Relaxed crystal structures

Sr2CdBiAs (Cmc21), relaxed in r2SCAN+rVV10:
{"group": "Cmc2_1", "cell": {"a": 4.638, "b": 18.202, "c": 7.381}, "sites": [["Sr", "4a", 0, 0.0215, 0], ["Sr", "4a", 0, 0.1891, 0.2953], ["Cd", "4a", 0, 0.4051, 0.1536], ["Bi", "4a", 0, 0.1769, 0.7741], ["As", "4a", 0, 0.4404, 0.7856]]}

SrAs2 (P21/c), relaxed in r2SCAN+rVV10:
{"group": "P2_1/c", "cell": {"a": 6.35, "b": 12.362, "c": 7.833, "beta": 127.24}, "sites": [["Sr", "2a", 0, 0, 0], ["Sr", "4e", 0.6978, 0.3262, 0.8019], ["As", "4e", 0.4382, 0.4106, 0.2932], ["As", "4e", 0.2932, 0.375, 0.9262], ["As", "4e", 0.1348, 0.3097, 0.3205]]}

Sr5As4 (Cmce), relaxed in r2SCAN+rVV10:
{"group": "Cmce", "cell": {"a": 16.073, "b": 8.114, "c": 8.156}, "sites": [["Sr", "4a", 0, 0, 0], ["Sr", "16g", 0.1469, 0.3316, 0.8366], ["As", "8f", 0, 0.3895, 0.1104], ["As", "8d", 0.1969, 0, 0]]}
